Relaxed structures from a DFT study of Hf on Ti's site at the stacking fault on (001) in TiSi2 (Fddd)

They can include metastable forms and reference structures, such as a clean host or a free molecule. Learned potentials proposed many of the starting structures, and made any amorphous part.

A guest at one site (HfSi72Ti35), relaxed in r2SCAN:
108
Lattice="7.1151 4.1322 0 -7.1573 4.1322 0 -1.1788 -2.0661 25.6527" pbc="T T T"
Si 1.161 0.674 1.022
Ti -1.199 2.067 1.025
Ti 3.559 2.067 1.025
Si -3.56 3.457 1.022
Si 1.197 3.457 1.022
Si 5.954 3.457 1.022
Si -1.239 4.806 1.022
Si 3.518 4.807 1.022
Ti 1.159 6.199 1.025
Ti -4.781 4.129 3.148
Ti -0.023 4.129 3.148
Ti 4.734 4.129 3.148
Si 0.016 1.389 3.152
Si -2.416 2.739 3.152
Si 2.341 2.74 3.152
Si -2.384 5.522 3.152
Si 2.373 5.521 3.152
Si -0.059 6.872 3.153
Ti 0.001 -0.001 5.279
Si -2.362 1.385 5.276
Si 2.397 1.385 5.274
Si -4.797 2.74 5.276
Si -0.041 2.74 5.274
Si 4.718 2.74 5.276
Ti -2.399 4.131 5.277
Ti 2.358 4.131 5.279
Si -0.004 5.518 5.276
Si -1.23 0.669 7.408
Ti -3.58 2.063 7.393
Ti 1.176 2.061 7.387
Si -5.928 3.454 7.41
Si -1.17 3.455 7.406
Si 3.586 3.456 7.408
Si -3.631 4.802 7.406
Si 1.127 4.803 7.41
Ti -1.224 6.191 7.393
Si 1.161 0.69 9.539
Ti -1.206 2.065 9.547
Ti 3.569 2.062 9.547
Si -3.554 3.439 9.549
Si 1.199 3.432 9.537
Si 5.968 3.432 9.544
Si -1.243 4.815 9.55
Si 3.508 4.822 9.544
Ti 1.16 6.196 9.557
Si -0.012 1.302 11.653
Si -2.42 2.801 11.7
Si 2.373 2.828 11.651
Ti -4.78 4.137 11.678
Ti -0.017 4.121 11.678
Ti 4.738 4.128 11.667
Si -2.375 5.46 11.703
Si 2.377 5.468 11.703
Si -0.057 6.926 11.701
Si -1.254 0.723 13.86
Ti -3.586 2.069 13.884
Hf 1.177 2.07 13.88
Si -5.942 3.361 13.861
Si -1.225 3.418 13.858
Si 3.607 3.413 13.863
Si -3.579 4.85 13.856
Si 1.138 4.907 13.859
Ti -1.217 6.203 13.884
Ti 0 0.008 16.006
Si -2.363 1.377 16.015
Si -4.807 2.76 16.021
Si 4.718 2.766 16.016
Ti -2.403 4.135 16.018
Ti 2.352 4.13 16.006
Si 0.004 5.514 16.02
Si 2.442 1.366 16.062
Si -0.087 2.777 16.062
Ti -2.376 0.005 18.174
Si -4.726 1.392 18.155
Si 0.033 1.395 18.165
Si -7.188 2.747 18.156
Si -2.431 2.742 18.165
Si 2.326 2.745 18.165
Ti -4.775 4.13 18.187
Ti -0.02 4.144 18.187
Si -2.368 5.53 18.165
Si -1.16 -0.673 20.293
Si -3.595 0.68 20.293
Si 1.162 0.682 20.298
Ti -5.958 2.067 20.289
Ti -1.201 2.067 20.294
Ti 3.557 2.067 20.294
Si -3.558 3.458 20.299
Si 1.197 3.457 20.297
Si -1.24 4.813 20.299
Si -1.215 0.677 22.419
Ti -3.576 2.068 22.424
Ti 1.181 2.069 22.424
Si -5.941 3.458 22.419
Si -1.183 3.459 22.421
Si 3.574 3.459 22.419
Si -3.615 4.809 22.421
Si 1.142 4.81 22.419
Ti -1.219 6.202 22.424
Ti -0.001 -0.001 24.547
Si -2.36 1.392 24.55
Si -4.796 2.742 24.549
Si 4.718 2.742 24.55
Ti -2.401 4.131 24.547
Ti 2.356 4.131 24.547
Si -0.003 5.524 24.55
Si 2.397 1.392 24.55
Si -0.039 2.741 24.55

A guest at one site (HfSi72Ti35), relaxed in r2SCAN:
108
Lattice="7.1151 4.1322 0 -7.1573 4.1322 0 -1.1788 -2.0661 25.6527" pbc="T T T"
Si 1.16 0.674 1.026
Ti -1.199 2.067 1.028
Ti 3.559 2.067 1.028
Si -3.561 3.457 1.025
Si 1.197 3.457 1.026
Si 5.955 3.457 1.026
Si -1.239 4.807 1.025
Si 3.518 4.806 1.026
Ti 1.159 6.199 1.028
Si 0.016 1.389 3.155
Si -2.416 2.739 3.156
Si 2.341 2.739 3.156
Ti -4.781 4.129 3.152
Ti -0.023 4.129 3.152
Ti 4.734 4.129 3.152
Si -2.384 5.521 3.156
Si 2.373 5.521 3.155
Si -0.059 6.871 3.156
Ti 0.001 -0.001 5.282
Si -2.361 1.385 5.278
Si 2.396 1.385 5.28
Si -4.798 2.74 5.279
Si -0.04 2.74 5.28
Si 4.718 2.74 5.28
Ti -2.399 4.131 5.283
Ti 2.359 4.131 5.283
Si -0.004 5.518 5.28
Si -1.231 0.67 7.411
Ti -3.581 2.061 7.393
Ti 1.176 2.061 7.396
Si -5.927 3.454 7.41
Si -1.17 3.455 7.412
Si 3.588 3.454 7.413
Si -3.631 4.803 7.413
Si 1.127 4.802 7.413
Ti -1.223 6.193 7.395
Si 1.154 0.686 9.546
Si -3.548 3.434 9.543
Si 1.207 3.435 9.549
Si 5.965 3.436 9.544
Si 3.509 4.82 9.543
Ti -1.197 2.064 9.556
Ti 3.561 2.063 9.561
Si -1.245 4.819 9.55
Ti 1.161 6.195 9.556
Si 0.021 1.33 11.694
Si -2.411 2.802 11.691
Si 2.341 2.798 11.701
Ti -4.77 4.13 11.663
Ti -0.019 4.128 11.676
Ti 4.731 4.127 11.663
Si -2.379 5.463 11.704
Si 2.374 5.459 11.694
Si -0.058 6.931 11.692
Si -1.248 0.764 13.804
Si -5.913 3.372 13.806
Si -3.614 4.869 13.848
Ti -3.58 2.07 13.866
Ti 1.173 2.065 13.878
Si -1.189 3.41 13.857
Si 3.568 3.399 13.85
Si 1.143 4.858 13.854
Ti -1.219 6.207 13.878
Hf -0.003 0.003 15.997
Si -2.388 1.4 16.012
Si 2.443 1.4 16.008
Si -4.773 2.743 16.012
Si 4.669 2.742 16.009
Si -0.054 2.799 16.01
Ti -2.404 4.139 16
Ti 2.357 4.131 16
Si 0.009 5.476 16.009
Ti -2.37 0.006 18.171
Si -4.724 1.391 18.155
Si 0.039 1.432 18.203
Si -7.196 2.707 18.203
Si -2.433 2.748 18.156
Si 2.329 2.748 18.155
Ti -4.783 4.136 18.171
Ti -0.019 4.137 18.182
Si -2.371 5.524 18.155
Si -1.162 -0.671 20.302
Si -3.594 0.677 20.29
Si 1.163 0.678 20.303
Ti -5.952 2.063 20.303
Ti -1.207 2.071 20.303
Ti 3.557 2.067 20.292
Si -3.563 3.462 20.29
Si 1.2 3.46 20.3
Si -1.241 4.812 20.301
Si -1.214 0.677 22.425
Ti -3.576 2.069 22.422
Ti 1.181 2.07 22.428
Si -5.943 3.459 22.425
Si -1.183 3.461 22.426
Si 3.574 3.458 22.421
Si -3.615 4.81 22.421
Si 1.141 4.808 22.426
Ti -1.219 6.201 22.428
Ti -0.002 -0.001 24.551
Si -2.362 1.392 24.552
Si 2.397 1.391 24.553
Si -4.795 2.741 24.552
Si -0.039 2.742 24.554
Si 4.718 2.742 24.552
Ti -2.402 4.132 24.551
Ti 2.357 4.131 24.55
Si -0.003 5.524 24.554

A guest at one site (HfSi72Ti35), relaxed in r2SCAN:
108
Lattice="7.1151 4.1322 0 -7.1573 4.1322 0 -1.1788 -2.0661 25.6527" pbc="T T T"
Si 1.16 0.674 1.029
Ti -1.198 2.066 1.032
Ti 3.559 2.067 1.033
Si -3.561 3.455 1.028
Si 1.197 3.457 1.03
Si 5.954 3.457 1.029
Si -1.239 4.807 1.03
Si 3.518 4.808 1.028
Ti 1.159 6.2 1.032
Si 0.015 1.389 3.159
Si -2.416 2.74 3.159
Si 2.341 2.739 3.16
Ti -4.781 4.129 3.155
Ti -0.024 4.129 3.155
Ti 4.734 4.129 3.155
Si -2.385 5.521 3.16
Si 2.372 5.521 3.159
Si -0.059 6.871 3.159
Ti 0 -0.001 5.286
Si -2.362 1.385 5.283
Si 2.396 1.385 5.283
Si -4.798 2.74 5.283
Si -0.041 2.739 5.283
Si 4.717 2.74 5.283
Ti -2.4 4.131 5.286
Ti 2.358 4.131 5.287
Si -0.004 5.517 5.283
Si -1.231 0.67 7.415
Ti -3.581 2.06 7.398
Ti 1.176 2.061 7.398
Si -5.928 3.454 7.415
Si -1.171 3.454 7.415
Si 3.587 3.454 7.416
Si -3.631 4.802 7.416
Si 1.126 4.802 7.417
Ti -1.224 6.193 7.398
Si 1.153 0.687 9.549
Si -3.55 3.434 9.548
Ti -1.197 2.063 9.56
Ti 3.561 2.063 9.562
Si 1.207 3.434 9.55
Si 5.964 3.434 9.55
Si -1.245 4.819 9.551
Si 3.512 4.819 9.551
Ti 1.16 6.196 9.562
Si 0.016 1.328 11.697
Si -2.412 2.8 11.695
Si 2.346 2.799 11.697
Ti -4.777 4.128 11.669
Ti -0.021 4.126 11.675
Ti 4.739 4.13 11.675
Si -2.382 5.462 11.701
Si 2.374 5.462 11.699
Si -0.056 6.93 11.699
Si -5.945 3.407 13.84
Si 3.575 3.398 13.847
Si -3.617 4.861 13.838
Si 1.136 4.87 13.845
Si -1.212 0.735 13.85
Ti -3.574 2.062 13.863
Ti 1.171 2.078 13.863
Si -1.192 3.4 13.853
Ti -1.223 6.202 13.875
Ti 0.006 0.005 15.994
Si -2.349 1.373 16.002
Si 2.414 1.42 15.954
Si -4.817 2.723 15.955
Si -0.054 2.77 16.003
Si 4.71 2.769 16.005
Ti -2.411 4.133 15.994
Ti 2.355 4.135 15.982
Si 0.001 5.506 16.004
Si 0.001 1.421 18.147
Si -7.222 2.723 18.149
Si -2.399 2.719 18.147
Si -2.334 5.549 18.148
Ti -2.374 0 18.166
Si -4.72 1.359 18.152
Si 2.321 2.781 18.152
Hf -4.776 4.137 18.163
Ti -0.021 4.142 18.166
Si -1.163 -0.673 20.291
Si -3.592 0.675 20.293
Si 1.125 0.693 20.339
Ti -5.953 2.072 20.288
Ti -1.2 2.068 20.3
Ti 3.552 2.063 20.288
Si -3.522 3.447 20.338
Si 1.195 3.465 20.293
Si -1.234 4.813 20.291
Si -1.216 0.676 22.428
Ti -3.575 2.062 22.437
Ti 1.181 2.078 22.437
Si -5.938 3.457 22.43
Si -1.182 3.461 22.428
Si 3.576 3.455 22.418
Si -3.618 4.812 22.43
Si 1.141 4.814 22.418
Ti -1.218 6.202 22.426
Ti 2.357 4.132 24.549
Ti -0.002 -0.001 24.555
Si -2.358 1.392 24.559
Si 2.396 1.39 24.558
Si -4.795 2.743 24.558
Si -0.041 2.742 24.559
Si 4.719 2.742 24.554
Ti -2.4 4.131 24.555
Si -0.003 5.524 24.554

A guest at one site (HfSi72Ti35), relaxed in r2SCAN:
108
Lattice="7.1151 4.1322 0 -7.1573 4.1322 0 -1.1788 -2.0661 25.6527" pbc="T T T"
Si 1.159 0.679 1.027
Ti -1.199 2.067 1.033
Ti 3.559 2.059 1.046
Si -3.559 3.453 1.027
Si 1.199 3.454 1.039
Si 5.956 3.458 1.037
Si -1.241 4.805 1.037
Si 3.515 4.809 1.039
Ti 1.158 6.207 1.046
Si 0.015 1.389 3.163
Si -2.416 2.739 3.163
Si 2.342 2.741 3.168
Ti -4.781 4.129 3.157
Ti -0.024 4.129 3.163
Ti 4.734 4.129 3.163
Si -2.383 5.521 3.169
Si 2.372 5.52 3.168
Si -0.061 6.872 3.169
Ti 0 0 5.293
Si -2.361 1.386 5.289
Si 2.396 1.384 5.289
Si -4.798 2.741 5.289
Si -0.04 2.739 5.289
Si 4.717 2.739 5.291
Ti -2.399 4.13 5.293
Ti 2.358 4.131 5.294
Si -0.004 5.518 5.291
Si -1.231 0.67 7.423
Ti -3.581 2.061 7.405
Ti 1.176 2.061 7.405
Si -5.928 3.454 7.423
Si -1.17 3.454 7.423
Si 3.587 3.454 7.423
Si -3.63 4.803 7.423
Si 1.127 4.802 7.424
Ti -1.224 6.193 7.406
Si 1.154 0.687 9.558
Ti -1.197 2.063 9.568
Ti 3.561 2.063 9.569
Si -3.55 3.434 9.557
Si 1.207 3.434 9.557
Si 5.965 3.434 9.557
Si -1.246 4.819 9.558
Si 3.512 4.819 9.558
Ti 1.161 6.195 9.569
Si 0.018 1.329 11.707
Si -2.413 2.8 11.704
Si 2.345 2.799 11.704
Ti -4.776 4.128 11.68
Ti -0.019 4.128 11.68
Ti 4.738 4.128 11.681
Si -2.382 5.461 11.707
Si 2.376 5.461 11.706
Si -0.055 6.931 11.704
Si 1.14 4.869 13.849
Si -1.218 0.738 13.851
Ti -3.58 2.069 13.877
Ti 1.177 2.07 13.876
Si -5.944 3.399 13.852
Si -1.188 3.4 13.854
Si 3.572 3.398 13.854
Si -3.616 4.868 13.851
Ti -1.223 6.203 13.877
Ti -0.003 0.002 15.987
Si -2.354 1.379 16.002
Si 2.402 1.379 15.998
Si -4.807 2.762 15.998
Si -0.048 2.764 15.998
Si 4.708 2.765 16.003
Ti -2.403 4.135 15.994
Ti 2.355 4.136 15.988
Si 0.005 5.513 15.997
Si -4.724 1.397 18.133
Si 0.03 1.399 18.13
Si -7.189 2.743 18.133
Si -2.426 2.74 18.144
Si 2.329 2.741 18.131
Ti -4.769 4.133 18.145
Ti -0.026 4.142 18.145
Si -2.372 5.532 18.143
Ti -2.376 0.005 18.157
Si 1.152 0.642 20.23
Si 1.207 3.497 20.231
Si -1.162 -0.678 20.279
Si -3.594 0.686 20.279
Ti -5.958 2.067 20.265
Ti -1.194 2.069 20.277
Ti 3.55 2.065 20.277
Si -3.556 3.454 20.278
Si -1.242 4.818 20.278
Si -1.253 0.656 22.413
Ti -3.575 2.066 22.416
Hf 1.181 2.069 22.416
Si -5.937 3.423 22.413
Si -1.213 3.48 22.41
Si 3.612 3.481 22.412
Si -3.586 4.788 22.411
Si 1.138 4.845 22.414
Ti -1.221 6.205 22.416
Ti 0.003 0.004 24.548
Ti 2.351 4.127 24.548
Si -2.365 1.392 24.551
Si 2.434 1.38 24.6
Si -4.794 2.737 24.553
Si 4.723 2.741 24.551
Si -0.077 2.753 24.6
Ti -2.401 4.132 24.56
Si -0.005 5.529 24.553

A guest at one site (HfSi72Ti35), relaxed in r2SCAN:
108
Lattice="7.1151 4.1322 0 -7.1573 4.1322 0 -1.1788 -2.0661 25.6527" pbc="T T T"
Ti -1.193 2.069 1.03
Ti 3.552 2.065 1.03
Si -3.557 3.452 1.029
Si 5.952 3.452 1.027
Si -1.243 4.812 1.029
Si 3.52 4.811 1.027
Ti 1.159 6.199 1.042
Si 1.151 0.636 1.076
Si 1.205 3.495 1.076
Si 0.014 1.392 3.173
Si -2.414 2.736 3.161
Si 2.342 2.736 3.173
Ti -4.775 4.124 3.172
Ti -0.03 4.134 3.173
Ti 4.734 4.129 3.16
Si -2.388 5.525 3.161
Si 2.375 5.522 3.171
Si -0.061 6.871 3.171
Ti 0 -0.002 5.298
Si -2.362 1.385 5.29
Si 2.394 1.385 5.295
Si -4.799 2.738 5.296
Si -0.039 2.74 5.295
Si 4.717 2.74 5.29
Ti -2.399 4.131 5.291
Ti 2.358 4.131 5.298
Si -0.004 5.519 5.296
Si -1.231 0.67 7.426
Ti -3.581 2.06 7.409
Ti 1.176 2.061 7.41
Si -5.928 3.454 7.427
Si -1.172 3.455 7.426
Si 3.587 3.454 7.426
Si -3.629 4.801 7.426
Si 1.126 4.802 7.428
Ti -1.225 6.194 7.409
Si 1.154 0.687 9.562
Ti -1.197 2.063 9.572
Ti 3.561 2.063 9.572
Si -3.55 3.434 9.56
Si 1.207 3.435 9.561
Si 5.965 3.435 9.56
Si -1.246 4.819 9.561
Si 3.511 4.819 9.561
Ti 1.161 6.195 9.572
Si 0.018 1.329 11.71
Si -2.413 2.799 11.708
Si 2.345 2.799 11.708
Ti -4.777 4.128 11.684
Ti -0.019 4.128 11.685
Ti 4.738 4.128 11.684
Si -2.382 5.461 11.71
Si 2.376 5.461 11.71
Si -0.056 6.932 11.708
Si -1.217 0.737 13.854
Ti -3.58 2.07 13.88
Ti 1.177 2.071 13.881
Si -5.944 3.399 13.856
Si -1.187 3.399 13.857
Si 3.571 3.399 13.856
Si -3.618 4.869 13.854
Si 1.14 4.87 13.854
Ti -1.223 6.202 13.881
Ti -0.003 0.003 15.992
Si -2.354 1.379 16.002
Si 2.404 1.38 16.004
Si -4.807 2.764 16.003
Si -0.049 2.766 16.005
Si 4.708 2.763 16.005
Ti -2.403 4.136 15.992
Ti 2.355 4.134 15.992
Si 0.004 5.51 16.004
Si -4.724 1.396 18.135
Si 0.03 1.394 18.136
Si -7.186 2.746 18.136
Si -2.431 2.744 18.135
Si 2.329 2.744 18.141
Si -2.37 5.528 18.141
Ti -2.377 0.006 18.154
Ti -4.775 4.137 18.154
Ti -0.018 4.138 18.161
Si -1.157 -0.676 20.267
Si -3.597 0.679 20.269
Si 1.159 0.684 20.267
Ti -5.957 2.059 20.26
Ti -1.201 2.075 20.26
Ti 3.557 2.067 20.273
Si -3.558 3.46 20.269
Si 1.2 3.454 20.28
Si -1.24 4.817 20.28
Si -1.253 0.689 22.358
Ti -3.576 2.069 22.399
Ti 1.177 2.065 22.411
Si -5.903 3.448 22.357
Si -1.186 3.464 22.405
Si 3.569 3.46 22.407
Si -3.61 4.809 22.407
Si 1.145 4.804 22.405
Ti -1.214 6.206 22.411
Hf -0.001 0 24.543
Si -2.389 1.414 24.547
Si 2.434 1.413 24.546
Si -4.767 2.72 24.548
Si 4.682 2.72 24.546
Si -0.044 2.778 24.544
Ti -2.403 4.135 24.543
Ti 2.359 4.128 24.543
Si 0.002 5.488 24.544
